Relaxed structures from a DFT study of Ru(dmbd)(CO)3 adsorbed on Ru(0001) precovered with 1.3 dmbd per nm²

They can include metastable forms and reference structures, such as a clean host or a free molecule. Learned potentials proposed many of the starting structures, and made any amorphous part.

A slab (C21H30O3Ru101), relaxed in rev-vdW-DF2 with the first 50 atoms held:
155
Lattice="13.5531 0 0 -6.7765 11.7373 0 0 0 25" pbc="T T F"
Ru 0 1.565 6
Ru 2.711 1.565 6
Ru 5.421 1.565 6
Ru 8.132 1.565 6
Ru 10.842 1.565 6
Ru -1.355 3.912 6
Ru 1.355 3.912 6
Ru 4.066 3.912 6
Ru 6.777 3.912 6
Ru 9.487 3.912 6
Ru -2.711 6.26 6
Ru 0 6.26 6
Ru 2.711 6.26 6
Ru 5.421 6.26 6
Ru 8.132 6.26 6
Ru -4.066 8.607 6
Ru -1.355 8.607 6
Ru 1.355 8.607 6
Ru 4.066 8.607 6
Ru 6.776 8.607 6
Ru -5.421 10.955 6
Ru -2.711 10.955 6
Ru 0 10.955 6
Ru 2.711 10.955 6
Ru 5.421 10.955 6
Ru 1.355 0.782 8.138
Ru 4.066 0.782 8.138
Ru 6.777 0.782 8.138
Ru 9.487 0.782 8.138
Ru 12.198 0.782 8.138
Ru 0 3.13 8.138
Ru 2.711 3.13 8.138
Ru 5.421 3.13 8.138
Ru 8.132 3.13 8.138
Ru 10.843 3.13 8.138
Ru -1.355 5.477 8.138
Ru 1.355 5.477 8.138
Ru 4.066 5.477 8.138
Ru 6.777 5.477 8.138
Ru 9.487 5.477 8.138
Ru -2.711 7.825 8.138
Ru 0 7.825 8.138
Ru 2.711 7.825 8.138
Ru 5.421 7.825 8.138
Ru 8.132 7.825 8.138
Ru -4.066 10.172 8.138
Ru -1.355 10.172 8.138
Ru 1.355 10.172 8.138
Ru 4.066 10.172 8.138
Ru 6.777 10.172 8.138
Ru 2.71 1.56 10.246
Ru 2.704 6.261 10.235
Ru -4.056 8.617 10.233
Ru 0.008 1.567 10.273
Ru 5.421 1.56 10.282
Ru 8.144 1.559 10.277
Ru 10.836 1.556 10.272
Ru -1.351 3.915 10.271
Ru 1.363 3.908 10.291
Ru 4.061 3.926 10.283
Ru 6.783 3.915 10.283
Ru 9.483 3.918 10.28
Ru 8.143 6.25 10.265
Ru -2.712 6.254 10.255
Ru -0.01 6.264 10.268
Ru 5.42 6.254 10.291
Ru -1.341 8.608 10.253
Ru 1.357 8.607 10.264
Ru 4.066 8.592 10.3
Ru 6.783 8.613 10.266
Ru -2.721 10.947 10.297
Ru 0.007 10.946 10.268
Ru -5.424 10.951 10.273
Ru 2.722 10.959 10.264
Ru 5.42 10.962 10.271
Ru 1.362 0.786 12.32
Ru 4.083 0.774 12.327
Ru 6.783 0.76 12.326
Ru 0.012 3.139 12.338
Ru 8.11 3.118 12.318
Ru 10.872 3.159 12.325
Ru -1.357 5.479 12.326
Ru 1.303 5.483 12.347
Ru 6.784 5.463 12.324
Ru -2.744 7.808 12.343
Ru 2.687 7.835 12.346
Ru 5.439 7.842 12.348
Ru 4.063 10.145 12.325
Ru 1.356 10.168 12.313
Ru 6.782 10.194 12.319
Ru 9.46 0.773 12.439
Ru 12.204 0.804 12.415
Ru 5.456 3.103 12.355
Ru 4.056 5.502 12.442
Ru 9.474 5.455 12.441
Ru 0 7.838 12.405
Ru 8.13 7.809 12.363
Ru -1.337 10.238 12.384
Ru 2.74 3.124 12.463
Ru -4.082 10.216 12.496
C -1.38 8.575 13.694
C 2.675 6.063 14.09
C 12.03 2.219 14.151
C 4.096 2.619 14.169
H 1.579 5.709 14.231
H 11.144 2.908 14.314
H 5.19 2.972 14.27
C 7.605 8.297 14.251
C 3.131 3.645 14.53
C 3.648 5.058 14.508
H 4.197 9.854 14.546
C 10.464 0.28 14.596
C 11.829 0.828 14.553
C 9.285 1.088 14.606
H -0.63 2.707 14.588
C 9.189 5.284 14.647
H 2.755 7.07 14.557
Ru -4.021 8.393 14.577
C -4.024 10.449 14.56
H 4.003 1.637 14.666
O 6.494 8.432 14.749
H 8.099 5.269 14.785
H -1.66 5.872 14.778
H 9.357 2.148 14.868
H 9.583 4.279 14.87
O -1.687 8.745 14.887
H 8.378 0.613 14.991
H 2.512 10.248 15.039
C 3.553 10.593 15.088
H 0.329 0.605 15.191
H 6.174 10.842 15.303
C 12.889 0.195 15.425
H 5.015 6.475 15.408
O -3.988 11.325 15.363
H 1.775 2.26 15.499
H 1.199 3.954 15.491
H 5.569 4.783 15.476
C 4.684 5.436 15.541
C 9.872 6.319 15.46
C 2.088 3.311 15.577
C -2.223 6.016 15.725
H 3.896 10.527 16.137
H 7.156 6.24 16.171
H -2.169 5.06 16.279
H -1.704 6.785 16.306
C 9.129 7.162 16.385
H 12.679 0.403 16.493
H 2.512 3.459 16.589
H 4.267 5.33 16.561
C -3.849 8.383 16.808
C 7.758 6.801 16.889
H -2.773 8.533 16.882
H 7.192 7.694 17.186
H -4.458 9.056 17.415
H 7.89 6.165 17.781

A slab (C21H30O3Ru101), relaxed in rev-vdW-DF2 with the first 50 atoms held:
155
Lattice="13.5531 0 0 -6.7765 11.7373 0 0 0 25" pbc="T T F"
Ru 0 1.565 6
Ru 2.711 1.565 6
Ru 5.421 1.565 6
Ru 8.132 1.565 6
Ru 10.842 1.565 6
Ru -1.355 3.912 6
Ru 1.355 3.912 6
Ru 4.066 3.912 6
Ru 6.777 3.912 6
Ru 9.487 3.912 6
Ru -2.711 6.26 6
Ru 0 6.26 6
Ru 2.711 6.26 6
Ru 5.421 6.26 6
Ru 8.132 6.26 6
Ru -4.066 8.607 6
Ru -1.355 8.607 6
Ru 1.355 8.607 6
Ru 4.066 8.607 6
Ru 6.776 8.607 6
Ru -5.421 10.955 6
Ru -2.711 10.955 6
Ru 0 10.955 6
Ru 2.711 10.955 6
Ru 5.421 10.955 6
Ru 1.355 0.782 8.138
Ru 4.066 0.782 8.138
Ru 6.777 0.782 8.138
Ru 9.487 0.782 8.138
Ru 12.198 0.782 8.138
Ru 0 3.13 8.138
Ru 2.711 3.13 8.138
Ru 5.421 3.13 8.138
Ru 8.132 3.13 8.138
Ru 10.843 3.13 8.138
Ru -1.355 5.477 8.138
Ru 1.355 5.477 8.138
Ru 4.066 5.477 8.138
Ru 6.777 5.477 8.138
Ru 9.487 5.477 8.138
Ru -2.711 7.825 8.138
Ru 0 7.825 8.138
Ru 2.711 7.825 8.138
Ru 5.421 7.825 8.138
Ru 8.132 7.825 8.138
Ru -4.066 10.172 8.138
Ru -1.355 10.172 8.138
Ru 1.355 10.172 8.138
Ru 4.066 10.172 8.138
Ru 6.777 10.172 8.138
Ru 5.409 1.567 10.248
Ru -4.07 8.617 10.24
Ru 2.713 10.951 10.236
Ru 0 1.562 10.282
Ru 2.708 1.566 10.264
Ru 8.142 1.554 10.281
Ru 10.834 1.563 10.273
Ru -1.363 3.91 10.275
Ru 1.361 3.924 10.275
Ru 4.058 3.911 10.28
Ru 6.771 3.913 10.274
Ru 9.495 3.921 10.28
Ru -2.712 6.253 10.257
Ru 0.013 6.261 10.278
Ru 2.709 6.255 10.261
Ru 5.426 6.264 10.291
Ru 8.146 6.252 10.254
Ru -1.342 8.61 10.262
Ru 1.349 8.59 10.252
Ru 4.069 8.609 10.268
Ru 6.782 8.609 10.266
Ru -5.419 10.954 10.301
Ru -2.712 10.951 10.283
Ru 0.003 10.954 10.278
Ru 5.415 10.964 10.278
Ru 1.346 0.792 12.337
Ru 4.106 0.777 12.317
Ru 12.191 0.795 12.322
Ru -0.034 3.101 12.345
Ru 5.422 3.143 12.325
Ru 8.12 3.14 12.322
Ru 10.863 3.13 12.328
Ru -1.386 5.454 12.318
Ru 4.096 5.49 12.329
Ru 6.76 5.507 12.319
Ru -2.723 7.805 12.339
Ru 2.706 7.817 12.309
Ru 5.387 7.822 12.312
Ru 1.366 10.152 12.331
Ru 4.067 10.158 12.336
Ru 9.522 0.758 12.447
Ru 2.689 3.13 12.433
Ru 9.473 5.48 12.44
Ru 0.013 7.833 12.407
Ru 8.124 7.815 12.402
Ru -1.347 10.23 12.386
Ru 6.724 10.19 12.367
Ru 6.788 0.811 12.466
Ru 1.334 5.512 12.456
Ru -4.036 10.245 12.486
C -1.381 8.573 13.704
C 7.741 8.846 14.108
C 2.553 11.013 14.09
C 7.055 2.212 14.175
C 1.385 2.582 14.162
H 1.693 10.247 14.222
H 0.322 2.966 14.315
H 7.917 2.96 14.252
C 8.945 0.618 14.515
C 7.46 0.864 14.537
O 6.787 9.517 14.53
C -3.836 10.551 14.515
H 1.445 1.572 14.612
C 2.448 3.499 14.57
C 2.184 4.95 14.621
C 9.113 5.327 14.633
C 0.871 5.499 14.615
Ru -3.951 8.494 14.556
H 3.463 10.572 14.556
H 6.175 2.636 14.683
H 4.28 5.66 14.692
H 9.61 4.365 14.831
H 0.018 4.851 14.827
H 8.027 5.213 14.765
O -1.658 8.712 14.915
H -1.809 5.934 14.981
H 0.756 6.515 15.003
H 3.041 6.891 15.063
C 3.289 5.826 15.171
H 3.73 1.905 15.268
O -3.747 11.41 15.332
H 10.858 1.088 15.42
H 4.445 3.534 15.431
H 5.569 0.324 15.462
H 9.666 2.402 15.537
C 3.514 2.955 15.494
C 9.7 6.394 15.469
H 6.877 6.712 15.511
H -0.012 10.758 15.481
C 6.642 0.111 15.564
C 9.79 1.309 15.564
C -2.428 6.099 15.879
H 3.43 5.61 16.248
C 8.864 7.289 16.24
C 7.387 7.039 16.429
H 3.161 3.006 16.543
H -2.421 5.158 16.46
H -1.954 6.882 16.478
H 6.956 0.41 16.583
H 9.496 0.967 16.575
H 6.881 7.944 16.79
C -4.097 8.469 16.766
H -3.044 8.516 17.047
H 7.257 6.245 17.185
H -4.743 9.197 17.261

A slab (C21H30O3Ru101), relaxed in rev-vdW-DF2 with the first 50 atoms held:
155
Lattice="13.5531 0 0 -6.7765 11.7373 0 0 0 25" pbc="T T F"
Ru 0 1.565 6
Ru 2.711 1.565 6
Ru 5.421 1.565 6
Ru 8.132 1.565 6
Ru 10.842 1.565 6
Ru -1.355 3.912 6
Ru 1.355 3.912 6
Ru 4.066 3.912 6
Ru 6.777 3.912 6
Ru 9.487 3.912 6
Ru -2.711 6.26 6
Ru 0 6.26 6
Ru 2.711 6.26 6
Ru 5.421 6.26 6
Ru 8.132 6.26 6
Ru -4.066 8.607 6
Ru -1.355 8.607 6
Ru 1.355 8.607 6
Ru 4.066 8.607 6
Ru 6.776 8.607 6
Ru -5.421 10.955 6
Ru -2.711 10.955 6
Ru 0 10.955 6
Ru 2.711 10.955 6
Ru 5.421 10.955 6
Ru 1.355 0.782 8.138
Ru 4.066 0.782 8.138
Ru 6.777 0.782 8.138
Ru 9.487 0.782 8.138
Ru 12.198 0.782 8.138
Ru 0 3.13 8.138
Ru 2.711 3.13 8.138
Ru 5.421 3.13 8.138
Ru 8.132 3.13 8.138
Ru 10.843 3.13 8.138
Ru -1.355 5.477 8.138
Ru 1.355 5.477 8.138
Ru 4.066 5.477 8.138
Ru 6.777 5.477 8.138
Ru 9.487 5.477 8.138
Ru -2.711 7.825 8.138
Ru 0 7.825 8.138
Ru 2.711 7.825 8.138
Ru 5.421 7.825 8.138
Ru 8.132 7.825 8.138
Ru -4.066 10.172 8.138
Ru -1.355 10.172 8.138
Ru 1.355 10.172 8.138
Ru 4.066 10.172 8.138
Ru 6.777 10.172 8.138
Ru -4.06 8.617 10.237
Ru -1.344 8.612 10.245
Ru 0.002 1.565 10.27
Ru 2.711 1.579 10.28
Ru 5.419 1.559 10.281
Ru 8.144 1.557 10.281
Ru 10.836 1.557 10.27
Ru -1.352 3.917 10.266
Ru 1.361 3.919 10.276
Ru 4.058 3.913 10.266
Ru 6.785 3.906 10.284
Ru 9.481 3.926 10.274
Ru -2.713 6.256 10.254
Ru 0.001 6.268 10.283
Ru 2.706 6.259 10.27
Ru 5.418 6.259 10.284
Ru 8.144 6.256 10.273
Ru 1.355 8.609 10.269
Ru 4.067 8.594 10.282
Ru 6.786 8.613 10.271
Ru 0.007 10.95 10.27
Ru -5.424 10.952 10.28
Ru -2.72 10.95 10.294
Ru 2.722 10.958 10.264
Ru 5.421 10.963 10.273
Ru 1.369 0.778 12.32
Ru 4.084 0.774 12.328
Ru 6.759 0.784 12.331
Ru -0.006 3.143 12.325
Ru 5.473 3.118 12.345
Ru 8.135 3.11 12.318
Ru 10.868 3.164 12.317
Ru -1.358 5.483 12.321
Ru 1.305 5.505 12.342
Ru 6.787 5.468 12.327
Ru -2.729 7.808 12.338
Ru 2.681 7.841 12.324
Ru 5.409 7.857 12.326
Ru 4.061 10.133 12.327
Ru 1.359 10.169 12.319
Ru 6.772 10.179 12.33
Ru 9.457 0.778 12.43
Ru 12.203 0.8 12.419
Ru 2.699 3.109 12.428
Ru 4.072 5.473 12.416
Ru 9.481 5.461 12.44
Ru 0.039 7.823 12.421
Ru 8.134 7.819 12.39
Ru -1.327 10.243 12.385
Ru -4.069 10.22 12.487
C -1.361 8.588 13.685
C 12.045 2.245 14.136
C 5.267 4.638 14.134
H 11.155 2.92 14.316
H 5.42 3.532 14.343
C 7.666 8.417 14.269
H 6.143 5.183 14.541
H 4.274 9.866 14.546
C -3.954 10.474 14.55
C 10.521 0.285 14.606
C 11.873 0.854 14.557
C 9.326 1.071 14.6
H -0.617 2.743 14.569
C 2.89 2.892 14.606
C 2.814 4.319 14.639
C 3.981 5.197 14.559
Ru -3.954 8.414 14.57
C 9.3 5.257 14.652
H 1.226 5.866 14.658
H 3.836 2.393 14.837
H 8.225 5.154 14.835
H -1.584 5.912 14.811
O 6.604 8.679 14.811
H 9.381 2.133 14.862
H 9.779 4.287 14.856
O -1.657 8.752 14.885
H 8.428 0.581 14.987
H 2.03 2.357 15.018
H 2.59 10.242 15.061
C 3.628 10.597 15.096
H 0.378 0.689 15.196
H 0.713 4.227 15.17
C 1.548 4.938 15.185
H 3.109 7.082 15.23
H 4.881 7.066 15.176
O -3.9 11.354 15.344
C 12.946 0.265 15.444
C 3.997 6.454 15.402
H 6.253 10.912 15.355
C -3.619 6.327 15.457
C -2.158 6.061 15.75
H 7.149 6.318 16.006
H 3.987 10.533 16.141
H 1.716 5.244 16.235
H -2.094 5.117 16.323
H -1.659 6.85 16.32
C 9.148 7.161 16.349
H 12.733 0.503 16.505
H 4.026 6.194 16.479
C 7.756 6.785 16.789
C -3.855 8.385 16.802
H -2.783 8.537 16.923
H 7.207 7.661 17.159
H -4.49 9.052 17.389
H 7.847 6.058 17.614

A slab (C21H30O3Ru101), relaxed in rev-vdW-DF2 with the first 50 atoms held:
155
Lattice="13.5531 0 0 -6.7765 11.7373 0 0 0 25" pbc="T T F"
Ru 0 1.565 6
Ru 2.711 1.565 6
Ru 5.421 1.565 6
Ru 8.132 1.565 6
Ru 10.842 1.565 6
Ru -1.355 3.912 6
Ru 1.355 3.912 6
Ru 4.066 3.912 6
Ru 6.777 3.912 6
Ru 9.487 3.912 6
Ru -2.711 6.26 6
Ru 0 6.26 6
Ru 2.711 6.26 6
Ru 5.421 6.26 6
Ru 8.132 6.26 6
Ru -4.066 8.607 6
Ru -1.355 8.607 6
Ru 1.355 8.607 6
Ru 4.066 8.607 6
Ru 6.776 8.607 6
Ru -5.421 10.955 6
Ru -2.711 10.955 6
Ru 0 10.955 6
Ru 2.711 10.955 6
Ru 5.421 10.955 6
Ru 1.355 0.782 8.138
Ru 4.066 0.782 8.138
Ru 6.777 0.782 8.138
Ru 9.487 0.782 8.138
Ru 12.198 0.782 8.138
Ru 0 3.13 8.138
Ru 2.711 3.13 8.138
Ru 5.421 3.13 8.138
Ru 8.132 3.13 8.138
Ru 10.843 3.13 8.138
Ru -1.355 5.477 8.138
Ru 1.355 5.477 8.138
Ru 4.066 5.477 8.138
Ru 6.777 5.477 8.138
Ru 9.487 5.477 8.138
Ru -2.711 7.825 8.138
Ru 0 7.825 8.138
Ru 2.711 7.825 8.138
Ru 5.421 7.825 8.138
Ru 8.132 7.825 8.138
Ru -4.066 10.172 8.138
Ru -1.355 10.172 8.138
Ru 1.355 10.172 8.138
Ru 4.066 10.172 8.138
Ru 6.777 10.172 8.138
Ru -2.712 6.245 10.25
Ru -4.075 8.617 10.236
Ru 0.001 1.562 10.284
Ru 2.712 1.565 10.263
Ru 5.409 1.57 10.277
Ru 8.135 1.563 10.272
Ru 10.834 1.56 10.282
Ru -1.359 3.912 10.282
Ru 1.363 3.924 10.268
Ru 4.063 3.914 10.27
Ru 6.775 3.909 10.284
Ru 9.486 3.92 10.274
Ru 8.144 6.248 10.256
Ru 0.014 6.259 10.285
Ru 2.709 6.258 10.272
Ru 5.429 6.263 10.294
Ru -1.336 8.612 10.254
Ru 1.354 8.617 10.255
Ru 4.064 8.613 10.271
Ru 6.782 8.608 10.263
Ru -2.723 10.943 10.282
Ru 0.015 10.944 10.269
Ru -5.415 10.952 10.302
Ru 2.7 10.957 10.269
Ru 5.418 10.966 10.272
Ru 1.34 0.791 12.341
Ru 4.107 0.78 12.316
Ru 6.727 0.791 12.322
Ru 12.219 0.788 12.312
Ru -0.023 3.109 12.349
Ru 5.444 3.132 12.327
Ru 8.102 3.119 12.322
Ru 10.873 3.135 12.324
Ru -1.382 5.459 12.32
Ru 4.099 5.498 12.343
Ru 6.768 5.477 12.323
Ru -2.731 7.795 12.325
Ru 2.701 7.838 12.31
Ru 5.392 7.821 12.311
Ru 4.079 10.151 12.307
Ru 2.7 3.124 12.418
Ru 1.33 5.51 12.438
Ru 9.474 5.467 12.441
Ru -0.002 7.83 12.396
Ru 8.12 7.807 12.398
Ru -1.352 10.203 12.371
Ru 6.732 10.184 12.367
Ru 9.528 0.825 12.451
Ru -4.034 10.236 12.498
Ru 1.379 10.185 12.495
C -1.414 8.548 13.693
C 7.738 8.817 14.109
C 1.438 2.536 14.175
H 0.398 2.952 14.352
H 6.702 0.905 14.53
C 9.431 1.634 14.501
H 4.447 5.544 14.544
O 6.789 9.497 14.53
C -3.831 10.506 14.533
C 9.533 0.202 14.553
H 1.483 1.518 14.608
C 2.547 3.414 14.555
C 2.331 4.865 14.611
C 9.131 5.24 14.624
C 1.039 5.47 14.617
Ru -3.954 8.45 14.552
H 4.332 10.378 14.605
C 1.534 11.101 14.6
H 8.484 2.133 14.741
C 1.632 9.68 14.655
H 10.311 2.197 14.837
H 9.643 4.288 14.823
H 8.049 5.101 14.761
H 0.168 4.859 14.866
O -1.669 8.671 14.914
H 2.596 9.204 14.852
H 11.668 0.29 14.951
H -1.787 5.885 14.967
H 0.979 6.488 15.015
H 0.774 9.133 15.05
C 7.043 0.011 15.114
C 3.487 5.703 15.101
H 3.251 6.774 15.07
C 4.04 11.34 15.084
H 3.781 1.76 15.198
H 4.636 3.319 15.174
H -0.568 11.038 15.153
C 3.67 2.834 15.387
O -3.721 11.349 15.363
C 9.708 6.319 15.452
H 6.892 6.636 15.456
C -2.415 6.045 15.862
H 7.222 0.404 16.135
H 3.729 5.426 16.145
C 8.865 7.213 16.216
H 3.938 11.114 16.163
H -2.398 5.105 16.445
C 7.387 6.953 16.386
H 3.453 2.965 16.466
H -1.951 6.834 16.461
H 6.874 7.852 16.753
C -4.111 8.394 16.757
H 7.25 6.148 17.129
H -3.062 8.444 17.053
H -4.768 9.109 17.255
